Relaxed structures: Fm-3m Au(111) on R-3m PtCoO2(0001)

1 cell of Au(111) on 1 of PtCoO2(0001), with [1-10] along [1-210]; the film is strained by −3.2% and −3.2% in the plane and +4.2% along its normal. The learned potential PET-MAD placed the film on the substrate, for up to three pairs of terminations. DFT then relaxed up to 6 Å on each side of the interface, with the rest of the substrate held and the rest of the film rigid, and the same atoms of each slab alone.

The strained slab of Fm-3m Au(111) alone (Au5), relaxed in r2SCAN+rVV10:
5
Lattice="2.8154 0 0 -1.4077 2.4382 0 0 0 24" pbc="T T F"
Au 1.387 0.823 7.016
Au 1.403 2.437 9.534
Au -0.005 1.624 12
Au 1.403 0.805 14.484
Au 1.404 2.432 17.031
